Relaxed crystal structures

Sn4Se3I2 (P-3m1), relaxed in r2SCAN+rVV10:
{"group": "P-3m1", "cell": {"a": 4.3, "c": 17.452}, "sites": [["Se", "1a", 0, 0, 0], ["Sn", "2d", "1/3", "2/3", 0.0971], ["Se", "2d", "2/3", "1/3", 0.1953], ["Sn", "2c", 0, 0, 0.2917], ["I", "2d", "1/3", "2/3", 0.4045]]}

Pb3SnSe3I2 (P3m1), relaxed in r2SCAN+rVV10:
{"group": "P3m1", "cell": {"a": 4.372, "c": 17.695}, "sites": [["Se", "1a", 0, 0, 0], ["Pb", "1b", "1/3", "2/3", 0.0992], ["Se", "1c", "2/3", "1/3", 0.1996], ["Sn", "1a", 0, 0, 0.2925], ["I", "1b", "1/3", "2/3", 0.4014], ["Pb", "1c", "2/3", "1/3", 0.9008], ["Se", "1b", "1/3", "2/3", 0.8009], ["Pb", "1a", 0, 0, 0.702], ["I", "1c", "2/3", "1/3", 0.5893]]}

Pb3SnSe3Br2 (P3m1), relaxed in r2SCAN+rVV10:
{"group": "P3m1", "cell": {"a": 4.326, "c": 16.931}, "sites": [["Se", "1a", 0, 0, 0], ["Pb", "1b", "1/3", "2/3", 0.1052], ["Se", "1c", "2/3", "1/3", 0.2113], ["Sn", "1a", 0, 0, 0.3113], ["Br", "1b", "1/3", "2/3", 0.4088], ["Pb", "1c", "2/3", "1/3", 0.8947], ["Se", "1b", "1/3", "2/3", 0.7893], ["Pb", "1a", 0, 0, 0.6836], ["Br", "1c", "2/3", "1/3", 0.5823]]}

Pb2Sn2S3I2 (P-3m1), relaxed in r2SCAN+rVV10:
{"group": "P-3m1", "cell": {"a": 4.248, "c": 17.271}, "sites": [["S", "1a", 0, 0, 0], ["Pb", "2d", "1/3", "2/3", 0.0978], ["S", "2d", "2/3", "1/3", 0.1968], ["Sn", "2c", 0, 0, 0.2877], ["I", "2d", "1/3", "2/3", 0.4029]]}

Pb3SnSe3I2 (R3m), relaxed in r2SCAN+rVV10:
{"group": "R3m", "cell": {"a": 4.371, "c": 53.229}, "sites": [["Se", "3a", 0, 0, 0], ["Pb", "3a", 0, 0, 0.6997], ["Se", "3a", 0, 0, 0.3997], ["Sn", "3a", 0, 0, 0.0973], ["I", "3a", 0, 0, 0.8002], ["Pb", "3a", 0, 0, 0.3003], ["Se", "3a", 0, 0, 0.6005], ["Pb", "3a", 0, 0, 0.9009], ["I", "3a", 0, 0, 0.1968]]}

Pb3SnSe3I2 (R3m), relaxed in r2SCAN+rVV10:
{"group": "R3m", "cell": {"a": 4.34, "c": 53.988}, "sites": [["Se", "3a", 0, 0, 0], ["Pb", "3a", 0, 0, 0.7007], ["Se", "3a", 0, 0, 0.4007], ["Sn", "3a", 0, 0, 0.0981], ["I", "3a", 0, 0, 0.8008], ["Pb", "3a", 0, 0, 0.6326], ["Se", "3a", 0, 0, 0.2662], ["Pb", "3a", 0, 0, 0.9001], ["I", "3a", 0, 0, 0.5295]]}

Pb3SnS3I2 (P3m1), relaxed in r2SCAN+rVV10:
{"group": "P3m1", "cell": {"a": 4.262, "c": 17.392}, "sites": [["S", "1a", 0, 0, 0], ["Sn", "1b", "1/3", "2/3", 0.091], ["S", "1c", "2/3", "1/3", 0.1829], ["Pb", "1a", 0, 0, 0.2795], ["I", "1b", "1/3", "2/3", 0.3974], ["Pb", "1c", "2/3", "1/3", 0.9026], ["S", "1b", "1/3", "2/3", 0.8054], ["Pb", "1a", 0, 0, 0.709], ["I", "1c", "2/3", "1/3", 0.5911]]}
